Relaxed structures from a DFT study of S on C's site at the antiphase boundary on (110) in SiC (F-43m)

They can include metastable forms and reference structures, such as a clean host or a free molecule. Learned potentials proposed many of the starting structures, and made any amorphous part.

A guest at one site (C175SSi176), relaxed in r2SCAN:
352
Lattice="6.1609 -8.7129 0 6.1609 8.7129 0 0 0 34.0665" pbc="T T T"
Si 4.621 -6.328 0.67
Si 7.701 -6.328 0.67
C 6.161 -5.239 0.677
Si 1.541 -1.972 0.67
Si 4.621 -1.972 0.67
Si 7.701 -1.972 0.67
Si 10.782 -1.972 0.67
C 3.081 -0.883 0.677
C 6.161 -0.883 0.677
C 9.242 -0.882 0.677
Si 4.621 2.385 0.67
Si 7.701 2.385 0.67
C 3.081 3.474 0.677
C 6.161 3.474 0.677
C 9.242 3.474 0.677
C 6.161 7.83 0.677
Si 6.161 -8.504 2.219
Si 3.081 -4.148 2.219
Si 6.161 -4.147 2.219
Si 9.242 -4.147 2.219
C 4.621 -3.06 2.203
C 7.701 -3.06 2.203
Si 3.081 0.209 2.219
Si 6.161 0.209 2.22
Si 9.242 0.209 2.22
C 1.54 1.296 2.202
C 4.621 1.296 2.203
C 7.701 1.296 2.203
C 10.782 1.296 2.203
Si 6.161 4.565 2.219
C 4.621 5.653 2.203
C 7.701 5.653 2.203
Si 4.621 -6.327 3.734
Si 7.701 -6.327 3.733
Si 1.54 -1.971 3.734
Si 4.621 -1.971 3.734
Si 7.701 -1.971 3.735
Si 10.782 -1.971 3.734
Si 4.621 2.386 3.734
Si 7.701 2.386 3.735
C 6.161 -5.24 3.77
C 3.081 -0.884 3.769
C 6.161 -0.884 3.771
C 9.242 -0.884 3.771
C 3.081 3.472 3.77
C 6.161 3.472 3.77
C 9.242 3.472 3.77
C 6.161 7.828 3.769
C 4.621 -3.063 5.246
C 7.701 -3.062 5.248
C 1.54 1.294 5.243
C 4.621 1.294 5.247
C 7.701 1.294 5.248
C 10.782 1.294 5.247
C 4.621 5.65 5.246
C 7.701 5.65 5.246
Si 6.161 -8.5 5.319
Si 3.081 -4.144 5.321
Si 6.161 -4.144 5.32
Si 9.242 -4.144 5.32
Si 3.081 0.213 5.319
Si 6.161 0.213 5.322
Si 9.242 0.213 5.322
Si 6.161 4.569 5.321
Si 4.621 -6.338 6.77
Si 7.701 -6.337 6.765
Si 1.54 -1.982 6.768
Si 4.621 -1.981 6.769
Si 7.701 -1.98 6.771
Si 10.782 -1.981 6.769
Si 4.621 2.375 6.77
Si 7.701 2.375 6.771
C 6.161 -5.244 6.899
C 3.08 -0.888 6.896
C 6.161 -0.887 6.901
C 9.242 -0.887 6.901
C 3.08 3.469 6.899
C 6.161 3.469 6.9
C 9.242 3.469 6.9
C 6.161 7.825 6.896
C 6.161 -4.555 8.384
C 3.081 -0.202 8.381
C 6.161 -0.2 8.387
C 9.241 -0.2 8.387
C 3.081 4.158 8.384
C 6.161 4.156 8.385
C 9.241 4.156 8.385
C 6.161 8.511 8.381
Si 4.62 -3.464 8.514
Si 7.701 -3.461 8.516
Si 1.54 0.892 8.503
Si 4.621 0.892 8.515
Si 7.701 0.894 8.517
Si 10.781 0.892 8.515
Si 4.621 5.249 8.514
Si 7.701 5.25 8.514
Si 6.158 -5.656 9.958
C 4.622 -2.383 10.038
C 7.701 -2.383 10.044
Si 3.084 -1.304 9.955
Si 6.161 -1.3 9.965
Si 9.242 -1.3 9.965
C 1.54 1.978 10.022
C 4.621 1.975 10.039
C 7.701 1.975 10.042
C 10.782 1.975 10.039
Si 3.083 3.057 9.958
Si 6.16 3.056 9.964
Si 9.242 3.056 9.964
C 4.619 6.33 10.038
C 7.701 6.33 10.04
Si 6.158 7.409 9.955
C 6.161 -4.562 11.515
Si 4.622 -3.477 11.545
C 3.084 -0.203 11.506
C 6.161 -0.202 11.518
C 9.241 -0.202 11.518
Si 1.54 0.875 11.516
Si 4.624 0.884 11.548
Si 10.778 0.884 11.548
C 3.08 4.151 11.515
C 6.159 4.151 11.517
C 9.243 4.151 11.517
Si 4.62 5.236 11.545
C 6.158 8.51 11.506
Si 7.701 -3.475 11.558
Si 7.701 0.883 11.557
Si 7.701 5.233 11.551
Si 3.084 -1.311 13.041
Si 6.157 7.402 13.041
Si 6.154 -5.647 13.058
C 4.623 -2.382 13.077
C 7.701 -2.381 13.089
Si 6.166 -1.29 13.068
Si 9.236 -1.29 13.068
C 1.54 1.98 13.051
C 4.622 1.974 13.09
C 7.701 1.973 13.091
C 10.781 1.974 13.09
Si 3.088 3.066 13.059
Si 6.168 3.066 13.069
Si 9.234 3.066 13.07
C 4.618 6.331 13.077
C 7.701 6.326 13.082
Si 1.54 0.706 14.369
C 6.149 -4.534 14.596
Si 4.598 -3.45 14.619
Si 7.701 -3.455 14.622
C 3.102 -0.228 14.604
C 6.163 -0.205 14.618
C 9.239 -0.205 14.618
Si 4.633 0.882 14.621
Si 7.701 0.885 14.621
Si 10.77 0.882 14.621
C 3.092 4.179 14.596
C 6.166 4.156 14.616
C 9.236 4.156 14.616
Si 7.701 5.243 14.617
Si 4.643 5.263 14.619
C 6.139 8.484 14.604
Si 5.897 -5.459 16.168
C 4.618 -2.375 16.168
C 7.701 -2.379 16.168
Si 3.084 -1.297 16.168
Si 6.154 -1.282 16.168
Si 9.248 -1.282 16.168
S 1.54 1.979 16.168
C 4.654 1.967 16.168
C 7.701 1.972 16.168
C 10.748 1.966 16.168
Si 6.185 3.079 16.168
Si 9.217 3.079 16.168
Si 3.344 3.254 16.168
C 4.623 6.338 16.168
C 7.701 6.332 16.168
Si 6.158 7.416 16.168
C 6.149 -4.534 17.74
Si 4.598 -3.45 17.716
Si 7.701 -3.455 17.714
C 3.102 -0.228 17.732
C 6.163 -0.205 17.718
C 9.239 -0.205 17.718
Si 4.633 0.882 17.715
Si 7.701 0.885 17.715
Si 10.77 0.882 17.715
C 3.092 4.179 17.74
C 6.166 4.156 17.719
C 9.236 4.156 17.72
Si 7.701 5.243 17.719
Si 4.643 5.263 17.716
C 6.139 8.484 17.732
Si 1.54 0.706 17.967
C 7.701 -2.381 19.247
C 4.622 1.974 19.245
C 7.701 1.973 19.245
C 10.781 1.974 19.245
Si 6.154 -5.647 19.277
C 4.623 -2.382 19.259
Si 3.084 -1.311 19.295
Si 6.166 -1.29 19.268
Si 9.236 -1.29 19.267
C 1.54 1.981 19.284
Si 3.088 3.066 19.277
Si 6.168 3.066 19.266
Si 9.234 3.066 19.266
C 4.618 6.331 19.259
C 7.701 6.326 19.254
Si 6.157 7.402 19.295
C 6.161 -4.562 20.821
Si 4.622 -3.477 20.79
Si 7.701 -3.475 20.778
C 3.084 -0.203 20.83
C 6.161 -0.202 20.817
C 9.241 -0.202 20.817
Si 1.54 0.875 20.82
Si 4.624 0.884 20.788
Si 7.701 0.884 20.779
Si 10.778 0.884 20.788
C 3.08 4.151 20.821
C 6.159 4.151 20.819
C 9.243 4.151 20.819
Si 4.62 5.236 20.79
Si 7.701 5.233 20.784
C 6.158 8.51 20.83
C 4.622 -2.383 22.298
C 7.701 -2.382 22.292
C 1.54 1.978 22.313
C 4.621 1.975 22.297
C 7.701 1.975 22.293
C 10.782 1.975 22.297
C 4.619 6.33 22.298
C 7.701 6.33 22.296
Si 6.158 -5.656 22.377
Si 3.084 -1.303 22.38
Si 6.161 -1.3 22.37
Si 9.242 -1.3 22.37
Si 3.083 3.057 22.377
Si 6.16 3.056 22.372
Si 9.242 3.056 22.372
Si 6.158 7.409 22.38
Si 4.62 -3.464 23.822
Si 7.701 -3.461 23.819
Si 1.54 0.892 23.833
Si 4.621 0.892 23.82
Si 7.701 0.894 23.819
Si 10.781 0.892 23.82
Si 4.621 5.249 23.822
Si 7.701 5.25 23.822
C 6.161 -0.2 23.949
C 9.241 -0.2 23.949
C 6.161 -4.555 23.952
C 3.081 -0.201 23.955
C 3.081 4.158 23.952
C 6.161 4.156 23.95
C 9.241 4.156 23.95
C 6.161 8.511 23.955
C 6.161 -5.244 25.437
C 3.08 -0.888 25.439
C 6.161 -0.887 25.435
C 9.242 -0.887 25.435
C 3.08 3.469 25.437
C 6.161 3.469 25.436
C 9.241 3.469 25.436
C 6.161 7.825 25.439
Si 4.621 -6.338 25.566
Si 7.701 -6.336 25.571
Si 1.54 -1.982 25.568
Si 4.621 -1.981 25.567
Si 7.701 -1.98 25.565
Si 10.782 -1.981 25.567
Si 4.621 2.375 25.566
Si 7.701 2.375 25.565
Si 6.161 -8.5 27.017
Si 3.081 -4.144 27.015
Si 6.161 -4.144 27.015
Si 9.242 -4.144 27.015
Si 3.081 0.213 27.017
Si 6.161 0.213 27.014
Si 9.242 0.213 27.014
Si 6.161 4.569 27.015
C 4.621 -3.063 27.09
C 7.701 -3.062 27.088
C 1.54 1.294 27.092
C 4.621 1.294 27.089
C 7.701 1.294 27.088
C 10.782 1.294 27.089
C 7.701 5.65 27.09
C 4.621 5.65 27.09
Si 4.621 -6.327 28.601
Si 7.701 -6.327 28.603
C 6.161 -5.24 28.566
Si 1.54 -1.971 28.602
Si 4.621 -1.971 28.601
Si 7.701 -1.971 28.601
Si 10.782 -1.971 28.601
C 3.081 -0.884 28.566
C 6.161 -0.884 28.565
C 9.242 -0.884 28.565
Si 4.621 2.386 28.601
Si 7.701 2.386 28.601
C 3.081 3.472 28.566
C 6.161 3.472 28.565
C 9.242 3.472 28.565
C 6.161 7.829 28.566
Si 6.161 -8.504 30.117
Si 3.081 -4.148 30.116
Si 6.161 -4.147 30.116
Si 9.242 -4.147 30.116
C 4.621 -3.06 30.133
C 7.701 -3.06 30.132
Si 3.081 0.209 30.117
Si 6.161 0.209 30.116
Si 9.242 0.209 30.116
C 1.54 1.296 30.134
C 4.621 1.296 30.133
C 7.701 1.296 30.132
C 10.782 1.296 30.133
Si 6.161 4.565 30.116
C 4.621 5.653 30.133
C 7.701 5.653 30.133
Si 4.621 -6.328 31.665
Si 7.701 -6.328 31.666
C 6.161 -5.239 31.659
Si 1.541 -1.972 31.666
Si 4.621 -1.972 31.665
Si 7.701 -1.972 31.665
Si 10.782 -1.972 31.665
C 3.081 -0.883 31.659
C 6.161 -0.883 31.658
C 9.242 -0.882 31.658
Si 4.621 2.385 31.665
Si 7.701 2.385 31.665
C 3.081 3.474 31.659
C 6.161 3.474 31.659
C 9.242 3.474 31.658
C 6.161 7.83 31.659
Si 6.161 -8.505 33.201
Si 3.081 -4.149 33.201
Si 6.161 -4.148 33.201
Si 9.242 -4.148 33.201
C 4.621 -3.06 33.201
C 7.701 -3.06 33.201
Si 3.081 0.208 33.201
Si 6.161 0.208 33.201
Si 9.242 0.208 33.201
C 1.54 1.296 33.201
C 4.621 1.296 33.201
C 7.701 1.296 33.201
C 10.782 1.296 33.201
Si 6.161 4.564 33.201
C 4.621 5.653 33.201
C 7.701 5.652 33.201
